Relaxed structures from a DFT study of these cases:
- a single Ru adatom on bare wurtzite ZnO(10-10)
- a 2-atom Ru cluster on bare wurtzite ZnO(10-10)
- a 3-atom Ru cluster on bare wurtzite ZnO(10-10)
- a 4-atom Ru cluster on bare wurtzite ZnO(10-10)
- a 5-atom Ru cluster on bare wurtzite ZnO(10-10)
- a 6-atom Ru cluster on bare wurtzite ZnO(10-10)

They can include metastable forms and reference structures, such as a clean host or a free molecule. Learned potentials proposed many of the starting structures, and made any amorphous part.

A slab (O64Ru6Zn64, net moment 1.8 μB), relaxed in r2SCAN+rVV10 with the first 64 atoms held:
134
Lattice="12.9027 0 0 0 10.3924 0 0 0 27.8" pbc="T T F"
O 1.607 1.972 2
O 4.833 1.972 2
O 8.059 1.972 2
O 11.284 1.972 2
O 1.607 7.168 2
O 4.833 7.168 2
O 8.059 7.168 2
O 11.284 7.168 2
Zn 1.607 0.163 2.344
Zn 4.833 0.163 2.344
Zn 8.059 0.163 2.344
Zn 11.284 0.163 2.344
Zn 1.607 5.359 2.344
Zn 4.833 5.359 2.344
Zn 8.059 5.359 2.344
Zn 11.284 5.359 2.344
Zn 3.22 2.578 2.815
Zn 6.446 2.578 2.815
Zn 9.671 2.578 2.815
Zn 12.897 2.578 2.815
Zn 3.22 7.774 2.815
Zn 6.446 7.774 2.815
Zn 9.671 7.774 2.815
Zn 12.897 7.774 2.815
O 3.22 4.541 2.964
O 6.446 4.541 2.964
O 9.671 4.541 2.964
O 12.897 4.541 2.964
O 3.22 9.737 2.964
O 6.446 9.737 2.964
O 9.671 9.737 2.964
O 12.897 9.737 2.964
O 3.22 1.941 4.765
O 6.446 1.941 4.765
O 9.671 1.941 4.765
O 12.897 1.941 4.765
O 3.22 7.137 4.765
O 6.446 7.137 4.765
O 9.671 7.137 4.765
O 12.897 7.137 4.765
Zn 3.22 5.179 4.878
Zn 6.446 5.179 4.878
Zn 9.671 5.179 4.878
Zn 12.897 5.179 4.878
Zn 3.22 10.376 4.878
Zn 6.446 10.376 4.878
Zn 9.671 10.376 4.878
Zn 12.897 10.376 4.878
Zn 1.607 2.556 5.675
Zn 4.833 2.556 5.675
Zn 8.059 2.556 5.675
Zn 11.284 2.556 5.675
Zn 1.607 7.752 5.675
Zn 4.833 7.752 5.675
Zn 8.059 7.752 5.675
Zn 11.284 7.752 5.675
O 1.607 4.53 5.758
O 4.833 4.53 5.758
O 8.059 4.53 5.758
O 11.284 4.53 5.758
O 1.607 9.726 5.758
O 4.833 9.726 5.758
O 8.059 9.726 5.758
O 11.284 9.726 5.758
O 4.81 7.115 7.523
O 8.081 7.115 7.523
O 1.612 1.927 7.578
O 4.834 1.946 7.576
O 8.057 1.946 7.576
O 11.279 1.927 7.578
Zn 1.611 5.142 7.644
Zn 4.841 5.148 7.631
Zn 8.05 5.148 7.632
Zn 11.28 5.142 7.644
O 1.599 7.115 7.554
O 11.292 7.115 7.554
Zn 1.602 10.34 7.649
Zn 11.288 10.34 7.649
Zn 4.818 10.372 7.626
Zn 8.073 10.372 7.626
Zn 6.446 7.88 8.255
Zn 3.215 7.799 8.398
Zn 9.675 7.798 8.399
Zn 6.446 2.515 8.493
Zn 3.22 2.553 8.474
Zn 9.671 2.553 8.474
Zn 12.897 2.577 8.45
Zn 12.897 7.746 8.457
O 3.242 4.518 8.587
O 6.445 4.482 8.589
O 9.649 4.518 8.588
O 12.897 4.537 8.585
O 12.897 9.714 8.58
O 3.236 9.758 8.601
O 6.446 9.822 8.598
O 9.655 9.758 8.601
O 6.445 7.15 10.028
O 3.168 7.13 10.266
O 9.722 7.13 10.267
O 3.271 1.937 10.426
O 9.62 1.937 10.426
O 12.896 1.92 10.372
Zn 6.445 5.239 10.392
O 12.897 7.119 10.389
O 6.445 1.954 10.479
Zn 3.151 5.188 10.464
Zn 9.739 5.188 10.465
Zn 12.896 5.152 10.54
Zn 3.254 10.339 10.541
Zn 6.445 10.33 10.534
Zn 9.636 10.338 10.541
Zn 12.896 10.347 10.521
Zn 1.608 2.712 11.006
Zn 11.283 2.712 11.007
Zn 4.861 7.681 11.012
Zn 8.03 7.681 11.013
Zn 1.607 7.963 10.981
Zn 11.284 7.963 10.981
Zn 4.833 2.793 11.084
Zn 8.057 2.792 11.085
O 1.616 4.527 11.368
O 11.274 4.527 11.368
O 1.624 9.77 11.361
O 11.266 9.77 11.361
O 4.825 4.654 11.481
O 8.064 4.653 11.48
O 4.845 9.68 11.483
O 8.045 9.679 11.483
Ru 5.335 6.074 13.002
Ru 7.555 6.074 13.003
Ru 5.326 8.565 13.278
Ru 7.564 8.564 13.278
Ru 5.309 7.152 15.115
Ru 7.578 7.152 15.117

A slab (O64Ru6Zn64, net moment 3.6 μB), relaxed in r2SCAN+rVV10 with the first 64 atoms held:
134
Lattice="12.9027 0 0 0 10.3924 0 0 0 27.8" pbc="T T F"
O 1.607 1.972 2
O 4.833 1.972 2
O 8.059 1.972 2
O 11.284 1.972 2
O 1.607 7.168 2
O 4.833 7.168 2
O 8.059 7.168 2
O 11.284 7.168 2
Zn 1.607 0.163 2.344
Zn 4.833 0.163 2.344
Zn 8.059 0.163 2.344
Zn 11.284 0.163 2.344
Zn 1.607 5.359 2.344
Zn 4.833 5.359 2.344
Zn 8.059 5.359 2.344
Zn 11.284 5.359 2.344
Zn 3.22 2.578 2.815
Zn 6.446 2.578 2.815
Zn 9.671 2.578 2.815
Zn 12.897 2.578 2.815
Zn 3.22 7.774 2.815
Zn 6.446 7.774 2.815
Zn 9.671 7.774 2.815
Zn 12.897 7.774 2.815
O 3.22 4.541 2.964
O 6.446 4.541 2.964
O 9.671 4.541 2.964
O 12.897 4.541 2.964
O 3.22 9.737 2.964
O 6.446 9.737 2.964
O 9.671 9.737 2.964
O 12.897 9.737 2.964
O 3.22 1.941 4.765
O 6.446 1.941 4.765
O 9.671 1.941 4.765
O 12.897 1.941 4.765
O 3.22 7.137 4.765
O 6.446 7.137 4.765
O 9.671 7.137 4.765
O 12.897 7.137 4.765
Zn 3.22 5.179 4.878
Zn 6.446 5.179 4.878
Zn 9.671 5.179 4.878
Zn 12.897 5.179 4.878
Zn 3.22 10.376 4.878
Zn 6.446 10.376 4.878
Zn 9.671 10.376 4.878
Zn 12.897 10.376 4.878
Zn 1.607 2.556 5.675
Zn 4.833 2.556 5.675
Zn 8.059 2.556 5.675
Zn 11.284 2.556 5.675
Zn 1.607 7.752 5.675
Zn 4.833 7.752 5.675
Zn 8.059 7.752 5.675
Zn 11.284 7.752 5.675
O 1.607 4.53 5.758
O 4.833 4.53 5.758
O 8.059 4.53 5.758
O 11.284 4.53 5.758
O 1.607 9.726 5.758
O 4.833 9.726 5.758
O 8.059 9.726 5.758
O 11.284 9.726 5.758
O 1.622 7.124 7.534
O 11.267 7.12 7.531
O 1.609 1.946 7.574
O 4.83 1.93 7.577
O 8.062 1.928 7.576
O 11.283 1.947 7.575
Zn 4.831 5.147 7.642
Zn 8.058 5.15 7.64
Zn 1.605 5.156 7.627
Zn 11.287 5.154 7.626
O 4.839 7.121 7.559
O 8.06 7.124 7.563
Zn 4.841 10.343 7.645
Zn 8.053 10.341 7.646
Zn 1.624 10.371 7.622
Zn 11.267 10.371 7.622
Zn 12.893 7.867 8.299
Zn 3.22 7.799 8.412
Zn 9.678 7.795 8.426
Zn 12.898 2.525 8.479
Zn 3.222 2.561 8.468
Zn 6.447 2.581 8.451
Zn 9.669 2.56 8.467
Zn 6.448 7.753 8.456
O 3.202 4.525 8.582
O 6.446 4.542 8.585
O 9.688 4.525 8.58
O 12.897 4.491 8.57
O 6.447 9.719 8.581
O 3.21 9.76 8.592
O 9.685 9.757 8.594
O 12.896 9.816 8.579
O 12.888 7.161 10.09
O 3.262 7.138 10.287
O 9.646 7.143 10.305
O 3.174 1.948 10.419
O 6.447 1.927 10.373
O 9.712 1.939 10.415
Zn 12.894 5.236 10.376
O 6.447 7.126 10.39
O -0.001 1.956 10.46
Zn 3.286 5.193 10.461
Zn 6.444 5.16 10.539
Zn 9.604 5.195 10.455
Zn 0 10.336 10.501
Zn 9.69 10.344 10.523
Zn 3.201 10.352 10.524
Zn 6.448 10.353 10.522
Zn 4.835 2.722 11.006
Zn 8.059 2.725 11.005
Zn 4.833 7.968 10.985
Zn 8.061 7.961 10.988
Zn 1.606 2.8 11.07
Zn 11.285 2.778 11.067
Zn 1.581 7.687 11.062
Zn 11.32 7.671 11.125
O 4.822 4.537 11.368
O 8.068 4.54 11.365
O 11.276 4.639 11.435
O 1.606 4.661 11.446
O 1.602 9.684 11.426
O 11.294 9.699 11.443
O 4.819 9.776 11.361
O 8.075 9.77 11.363
Ru 1.1 6.041 13.041
Ru 11.791 5.972 13.039
Ru 1.117 8.717 13.302
Ru 11.814 8.812 13.302
Ru 11.725 7.255 15.026
Ru 1.112 7.226 15.074

A slab (O64Ru6Zn64), relaxed in PBEsol with the first 64 atoms held:
134
Lattice="12.9027 0 0 0 10.3924 0 0 0 27.8" pbc="T T F"
O 1.607 1.972 2
O 4.833 1.972 2
O 8.059 1.972 2
O 11.284 1.972 2
O 1.607 7.168 2
O 4.833 7.168 2
O 8.059 7.168 2
O 11.284 7.168 2
Zn 1.607 0.163 2.344
Zn 4.833 0.163 2.344
Zn 8.059 0.163 2.344
Zn 11.284 0.163 2.344
Zn 1.607 5.359 2.344
Zn 4.833 5.359 2.344
Zn 8.059 5.359 2.344
Zn 11.284 5.359 2.344
Zn 3.22 2.578 2.815
Zn 6.446 2.578 2.815
Zn 9.671 2.578 2.815
Zn 12.897 2.578 2.815
Zn 3.22 7.774 2.815
Zn 6.446 7.774 2.815
Zn 9.671 7.774 2.815
Zn 12.897 7.774 2.815
O 3.22 4.541 2.964
O 6.446 4.541 2.964
O 9.671 4.541 2.964
O 12.897 4.541 2.964
O 3.22 9.737 2.964
O 6.446 9.737 2.964
O 9.671 9.737 2.964
O 12.897 9.737 2.964
O 3.22 1.941 4.765
O 6.446 1.941 4.765
O 9.671 1.941 4.765
O 12.897 1.941 4.765
O 3.22 7.137 4.765
O 6.446 7.137 4.765
O 9.671 7.137 4.765
O 12.897 7.137 4.765
Zn 3.22 5.179 4.878
Zn 6.446 5.179 4.878
Zn 9.671 5.179 4.878
Zn 12.897 5.179 4.878
Zn 3.22 10.376 4.878
Zn 6.446 10.376 4.878
Zn 9.671 10.376 4.878
Zn 12.897 10.376 4.878
Zn 1.607 2.556 5.675
Zn 4.833 2.556 5.675
Zn 8.059 2.556 5.675
Zn 11.284 2.556 5.675
Zn 1.607 7.752 5.675
Zn 4.833 7.752 5.675
Zn 8.059 7.752 5.675
Zn 11.284 7.752 5.675
O 1.607 4.53 5.758
O 4.833 4.53 5.758
O 8.059 4.53 5.758
O 11.284 4.53 5.758
O 1.607 9.726 5.758
O 4.833 9.726 5.758
O 8.059 9.726 5.758
O 11.284 9.726 5.758
O 4.84 1.949 7.567
O 8.052 1.949 7.567
O 1.627 1.954 7.587
O 11.264 1.954 7.587
Zn 1.586 5.172 7.629
Zn 4.798 5.175 7.6
Zn 8.094 5.175 7.6
Zn 11.305 5.172 7.629
O 1.629 7.147 7.586
O 4.841 7.14 7.566
O 8.05 7.14 7.566
O 11.262 7.147 7.586
Zn 1.606 10.365 7.644
Zn 4.822 10.373 7.633
Zn 8.069 10.373 7.634
Zn 11.286 10.365 7.644
O 6.446 4.495 8.405
Zn 6.446 2.525 8.548
Zn 3.264 2.56 8.521
Zn 9.628 2.56 8.521
Zn 12.897 2.586 8.452
O 3.203 4.537 8.534
O 9.688 4.537 8.535
Zn 3.264 7.794 8.51
Zn 6.446 7.832 8.484
Zn 9.627 7.794 8.51
Zn 12.897 7.78 8.454
O 6.446 9.776 8.524
O 12.897 4.553 8.588
O 12.897 9.743 8.565
O 3.216 9.753 8.558
O 9.675 9.753 8.558
Zn 6.446 5.32 10.125
O 6.446 7.212 10.346
O 3.283 1.923 10.431
O 6.446 1.879 10.398
O 9.609 1.923 10.431
O 12.897 1.958 10.384
Zn 3.089 5.234 10.383
Zn 9.802 5.234 10.383
O 12.897 7.127 10.387
O 3.271 7.168 10.42
O 9.621 7.168 10.421
Zn 12.897 5.157 10.55
Zn 6.446 10.249 10.482
Zn 3.24 10.31 10.509
Zn 9.651 10.31 10.51
Zn 12.897 10.377 10.514
Zn 1.649 2.729 10.971
Zn 11.242 2.729 10.971
O 4.834 4.539 11.023
O 8.057 4.539 11.023
Zn 1.625 7.974 10.958
Zn 11.267 7.973 10.958
O 1.621 4.544 11.372
O 11.271 4.544 11.373
O 4.833 9.727 11.359
O 8.058 9.727 11.36
O 1.602 9.777 11.353
O 11.29 9.777 11.353
Zn 4.888 2.277 11.493
Zn 8.003 2.278 11.493
Zn 4.897 7.819 11.489
Zn 7.995 7.819 11.489
Ru 5.31 4.79 12.815
Ru 7.581 4.79 12.815
Ru 5.312 6.797 13.819
Ru 7.578 6.797 13.82
Ru 5.314 2.847 13.954
Ru 7.579 2.846 13.955

A slab (O64Ru6Zn64), relaxed in rev-vdW-DF2 with the first 64 atoms held:
134
Lattice="12.9027 0 0 0 10.3924 0 0 0 27.8" pbc="T T F"
O 1.607 1.972 2
O 4.833 1.972 2
O 8.059 1.972 2
O 11.284 1.972 2
O 1.607 7.168 2
O 4.833 7.168 2
O 8.059 7.168 2
O 11.284 7.168 2
Zn 1.607 0.163 2.344
Zn 4.833 0.163 2.344
Zn 8.059 0.163 2.344
Zn 11.284 0.163 2.344
Zn 1.607 5.359 2.344
Zn 4.833 5.359 2.344
Zn 8.059 5.359 2.344
Zn 11.284 5.359 2.344
Zn 3.22 2.578 2.815
Zn 6.446 2.578 2.815
Zn 9.671 2.578 2.815
Zn 12.897 2.578 2.815
Zn 3.22 7.774 2.815
Zn 6.446 7.774 2.815
Zn 9.671 7.774 2.815
Zn 12.897 7.774 2.815
O 3.22 4.541 2.964
O 6.446 4.541 2.964
O 9.671 4.541 2.964
O 12.897 4.541 2.964
O 3.22 9.737 2.964
O 6.446 9.737 2.964
O 9.671 9.737 2.964
O 12.897 9.737 2.964
O 3.22 1.941 4.765
O 6.446 1.941 4.765
O 9.671 1.941 4.765
O 12.897 1.941 4.765
O 3.22 7.137 4.765
O 6.446 7.137 4.765
O 9.671 7.137 4.765
O 12.897 7.137 4.765
Zn 3.22 5.179 4.878
Zn 6.446 5.179 4.878
Zn 9.671 5.179 4.878
Zn 12.897 5.179 4.878
Zn 3.22 10.376 4.878
Zn 6.446 10.376 4.878
Zn 9.671 10.376 4.878
Zn 12.897 10.376 4.878
Zn 1.607 2.556 5.675
Zn 4.833 2.556 5.675
Zn 8.059 2.556 5.675
Zn 11.284 2.556 5.675
Zn 1.607 7.752 5.675
Zn 4.833 7.752 5.675
Zn 8.059 7.752 5.675
Zn 11.284 7.752 5.675
O 1.607 4.53 5.758
O 4.833 4.53 5.758
O 8.059 4.53 5.758
O 11.284 4.53 5.758
O 1.607 9.726 5.758
O 4.833 9.726 5.758
O 8.059 9.726 5.758
O 11.284 9.726 5.758
O 4.84 1.948 7.587
O 8.051 1.948 7.587
O 1.626 1.955 7.608
O 11.266 1.955 7.608
Zn 4.798 5.165 7.623
Zn 8.093 5.165 7.623
O 1.627 7.146 7.607
O 4.842 7.141 7.589
O 8.05 7.141 7.589
O 11.264 7.146 7.607
Zn 1.585 5.16 7.657
Zn 11.306 5.16 7.657
Zn 1.603 10.355 7.669
Zn 4.822 10.361 7.656
Zn 8.07 10.361 7.657
Zn 11.288 10.355 7.669
Zn 12.897 2.574 8.512
O 6.446 4.495 8.461
Zn 12.897 7.766 8.515
Zn 3.264 2.547 8.574
Zn 6.446 2.511 8.606
Zn 9.627 2.547 8.575
O 3.206 4.537 8.595
O 9.686 4.537 8.595
Zn 3.262 7.777 8.566
Zn 6.446 7.81 8.55
Zn 9.629 7.777 8.566
O 3.215 9.75 8.614
O 9.676 9.75 8.614
O 12.897 9.744 8.629
O 6.446 9.769 8.577
O 12.897 4.554 8.654
Zn 6.446 5.296 10.206
O 6.446 7.205 10.434
O 3.28 1.922 10.498
O 6.446 1.879 10.472
O 9.611 1.922 10.498
O 12.897 1.959 10.462
Zn 3.104 5.213 10.464
Zn 9.788 5.213 10.465
O 12.897 7.126 10.466
O 3.275 7.163 10.495
O 9.616 7.163 10.496
Zn 6.446 10.237 10.545
Zn 12.897 5.147 10.641
Zn 3.236 10.298 10.579
Zn 9.655 10.299 10.579
Zn 12.897 10.366 10.597
Zn 1.65 2.712 11.116
Zn 11.241 2.711 11.116
Zn 1.629 7.949 11.107
Zn 11.262 7.949 11.107
O 4.849 4.529 11.152
O 8.043 4.529 11.153
O 1.629 4.545 11.494
O 11.262 4.545 11.494
O 4.834 9.739 11.469
O 8.057 9.739 11.469
O 1.604 9.772 11.472
O 11.288 9.772 11.473
Zn 4.885 2.244 11.604
Zn 8.006 2.245 11.603
Zn 4.894 7.815 11.608
Zn 7.997 7.815 11.608
Ru 5.302 4.777 12.966
Ru 7.589 4.777 12.966
Ru 5.303 6.805 13.971
Ru 7.587 6.804 13.971
Ru 5.305 2.801 14.089
Ru 7.587 2.801 14.089

A slab (O64Ru6Zn64, net moment 1.1 μB), relaxed in PBEsol with the first 64 atoms held:
134
Lattice="12.9027 0 0 0 10.3924 0 0 0 27.8" pbc="T T F"
O 1.607 1.972 2
O 4.833 1.972 2
O 8.059 1.972 2
O 11.284 1.972 2
O 1.607 7.168 2
O 4.833 7.168 2
O 8.059 7.168 2
O 11.284 7.168 2
Zn 1.607 0.163 2.344
Zn 4.833 0.163 2.344
Zn 8.059 0.163 2.344
Zn 11.284 0.163 2.344
Zn 1.607 5.359 2.344
Zn 4.833 5.359 2.344
Zn 8.059 5.359 2.344
Zn 11.284 5.359 2.344
Zn 3.22 2.578 2.815
Zn 6.446 2.578 2.815
Zn 9.671 2.578 2.815
Zn 12.897 2.578 2.815
Zn 3.22 7.774 2.815
Zn 6.446 7.774 2.815
Zn 9.671 7.774 2.815
Zn 12.897 7.774 2.815
O 3.22 4.541 2.964
O 6.446 4.541 2.964
O 9.671 4.541 2.964
O 12.897 4.541 2.964
O 3.22 9.737 2.964
O 6.446 9.737 2.964
O 9.671 9.737 2.964
O 12.897 9.737 2.964
O 3.22 1.941 4.765
O 6.446 1.941 4.765
O 9.671 1.941 4.765
O 12.897 1.941 4.765
O 3.22 7.137 4.765
O 6.446 7.137 4.765
O 9.671 7.137 4.765
O 12.897 7.137 4.765
Zn 3.22 5.179 4.878
Zn 6.446 5.179 4.878
Zn 9.671 5.179 4.878
Zn 12.897 5.179 4.878
Zn 3.22 10.376 4.878
Zn 6.446 10.376 4.878
Zn 9.671 10.376 4.878
Zn 12.897 10.376 4.878
Zn 1.607 2.556 5.675
Zn 4.833 2.556 5.675
Zn 8.059 2.556 5.675
Zn 11.284 2.556 5.675
Zn 1.607 7.752 5.675
Zn 4.833 7.752 5.675
Zn 8.059 7.752 5.675
Zn 11.284 7.752 5.675
O 1.607 4.53 5.758
O 4.833 4.53 5.758
O 8.059 4.53 5.758
O 11.284 4.53 5.758
O 1.607 9.726 5.758
O 4.833 9.726 5.758
O 8.059 9.726 5.758
O 11.284 9.726 5.758
O 4.809 7.115 7.528
O 8.082 7.115 7.528
O 1.613 1.926 7.583
O 4.835 1.948 7.583
O 8.056 1.948 7.583
O 11.279 1.926 7.583
Zn 1.609 5.138 7.646
Zn 4.841 5.147 7.635
Zn 8.051 5.147 7.635
Zn 11.283 5.139 7.646
O 1.598 7.113 7.558
O 11.293 7.113 7.558
Zn 4.82 10.372 7.63
Zn 8.072 10.372 7.63
Zn 1.604 10.338 7.653
Zn 11.287 10.338 7.653
Zn 6.446 7.884 8.254
Zn 3.213 7.802 8.4
Zn 9.679 7.802 8.4
Zn 6.446 2.52 8.504
Zn 3.22 2.55 8.483
Zn 9.671 2.55 8.483
Zn 12.897 2.574 8.459
Zn 12.897 7.748 8.46
O 3.242 4.518 8.599
O 6.446 4.49 8.613
O 9.649 4.518 8.599
O 12.897 4.536 8.599
O 12.897 9.715 8.593
O 3.239 9.761 8.619
O 6.446 9.825 8.617
O 9.653 9.761 8.619
O 6.446 7.162 10.035
O 3.16 7.128 10.274
O 9.731 7.128 10.275
O 3.269 1.933 10.446
O 9.622 1.933 10.446
O 12.897 1.915 10.387
Zn 6.446 5.253 10.413
O 12.897 7.112 10.398
O 6.446 1.954 10.502
Zn 3.13 5.187 10.47
Zn 9.761 5.187 10.47
Zn 12.897 10.345 10.539
Zn 12.897 5.147 10.556
Zn 3.254 10.335 10.564
Zn 6.446 10.328 10.555
Zn 9.638 10.336 10.564
Zn 1.605 2.724 11.005
Zn 11.286 2.724 11.005
Zn 4.85 7.689 11.002
Zn 8.042 7.689 11.001
Zn 1.599 7.98 10.971
Zn 11.293 7.98 10.971
Zn 4.831 2.801 11.082
Zn 8.06 2.801 11.082
O 1.613 4.531 11.404
O 11.279 4.531 11.405
O 1.624 9.776 11.394
O 11.268 9.776 11.394
O 4.81 4.659 11.523
O 8.081 4.659 11.523
O 4.848 9.684 11.532
O 8.043 9.684 11.531
Ru 5.332 6.057 12.979
Ru 7.559 6.057 12.979
Ru 5.335 8.522 13.27
Ru 7.557 8.522 13.27
Ru 5.313 7.095 15.087
Ru 7.579 7.095 15.087

A slab (O64Ru6Zn64, net moment 1.1 μB), relaxed in rev-vdW-DF2 with the first 64 atoms held:
134
Lattice="12.9027 0 0 0 10.3924 0 0 0 27.8" pbc="T T F"
O 1.607 1.972 2
O 4.833 1.972 2
O 8.059 1.972 2
O 11.284 1.972 2
O 1.607 7.168 2
O 4.833 7.168 2
O 8.059 7.168 2
O 11.284 7.168 2
Zn 1.607 0.163 2.344
Zn 4.833 0.163 2.344
Zn 8.059 0.163 2.344
Zn 11.284 0.163 2.344
Zn 1.607 5.359 2.344
Zn 4.833 5.359 2.344
Zn 8.059 5.359 2.344
Zn 11.284 5.359 2.344
Zn 3.22 2.578 2.815
Zn 6.446 2.578 2.815
Zn 9.671 2.578 2.815
Zn 12.897 2.578 2.815
Zn 3.22 7.774 2.815
Zn 6.446 7.774 2.815
Zn 9.671 7.774 2.815
Zn 12.897 7.774 2.815
O 3.22 4.541 2.964
O 6.446 4.541 2.964
O 9.671 4.541 2.964
O 12.897 4.541 2.964
O 3.22 9.737 2.964
O 6.446 9.737 2.964
O 9.671 9.737 2.964
O 12.897 9.737 2.964
O 3.22 1.941 4.765
O 6.446 1.941 4.765
O 9.671 1.941 4.765
O 12.897 1.941 4.765
O 3.22 7.137 4.765
O 6.446 7.137 4.765
O 9.671 7.137 4.765
O 12.897 7.137 4.765
Zn 3.22 5.179 4.878
Zn 6.446 5.179 4.878
Zn 9.671 5.179 4.878
Zn 12.897 5.179 4.878
Zn 3.22 10.376 4.878
Zn 6.446 10.376 4.878
Zn 9.671 10.376 4.878
Zn 12.897 10.376 4.878
Zn 1.607 2.556 5.675
Zn 4.833 2.556 5.675
Zn 8.059 2.556 5.675
Zn 11.284 2.556 5.675
Zn 1.607 7.752 5.675
Zn 4.833 7.752 5.675
Zn 8.059 7.752 5.675
Zn 11.284 7.752 5.675
O 1.607 4.53 5.758
O 4.833 4.53 5.758
O 8.059 4.53 5.758
O 11.284 4.53 5.758
O 1.607 9.726 5.758
O 4.833 9.726 5.758
O 8.059 9.726 5.758
O 11.284 9.726 5.758
O 4.809 7.118 7.549
O 8.082 7.118 7.549
O 1.612 1.929 7.606
O 4.834 1.948 7.603
O 8.057 1.948 7.603
O 11.28 1.929 7.606
O 1.596 7.116 7.579
O 11.296 7.116 7.579
Zn 1.606 5.131 7.672
Zn 4.837 5.137 7.658
Zn 8.055 5.137 7.658
Zn 11.285 5.131 7.672
Zn 1.602 10.331 7.678
Zn 11.29 10.331 7.678
Zn 4.819 10.362 7.656
Zn 8.073 10.362 7.656
Zn 6.446 7.862 8.326
Zn 3.221 2.537 8.545
Zn 9.671 2.537 8.545
Zn 12.897 2.562 8.524
Zn 12.897 7.735 8.527
Zn 3.211 7.787 8.461
Zn 9.681 7.787 8.461
Zn 6.446 2.504 8.562
O 3.239 4.517 8.653
O 6.446 4.486 8.65
O 9.652 4.517 8.653
O 12.897 4.537 8.661
O 12.897 9.717 8.653
O 3.237 9.761 8.674
O 6.446 9.82 8.671
O 9.655 9.761 8.674
O 6.446 7.147 10.125
O 3.163 7.123 10.349
O 9.729 7.123 10.349
O 3.269 1.933 10.521
O 9.622 1.933 10.522
O 12.897 1.913 10.468
Zn 3.138 5.167 10.545
Zn 6.446 5.217 10.473
Zn 9.753 5.167 10.546
O 12.897 7.111 10.479
O 6.446 1.956 10.573
Zn 12.897 5.135 10.64
Zn 3.249 10.325 10.639
Zn 6.446 10.321 10.627
Zn 9.642 10.325 10.639
Zn 12.897 10.329 10.619
Zn 4.851 7.67 11.123
Zn 8.041 7.669 11.123
Zn 1.606 7.945 11.132
Zn 11.286 7.945 11.133
Zn 1.605 2.698 11.165
Zn 11.286 2.698 11.165
Zn 4.831 2.769 11.249
Zn 8.06 2.768 11.249
O 1.619 4.53 11.52
O 11.272 4.53 11.52
O 1.625 9.766 11.511
O 11.267 9.766 11.511
O 4.824 4.658 11.624
O 8.067 4.658 11.624
O 4.849 9.688 11.633
O 8.042 9.688 11.633
Ru 5.325 6.056 13.132
Ru 7.566 6.056 13.132
Ru 5.324 8.54 13.402
Ru 7.567 8.54 13.401
Ru 5.304 7.13 15.25
Ru 7.587 7.13 15.25
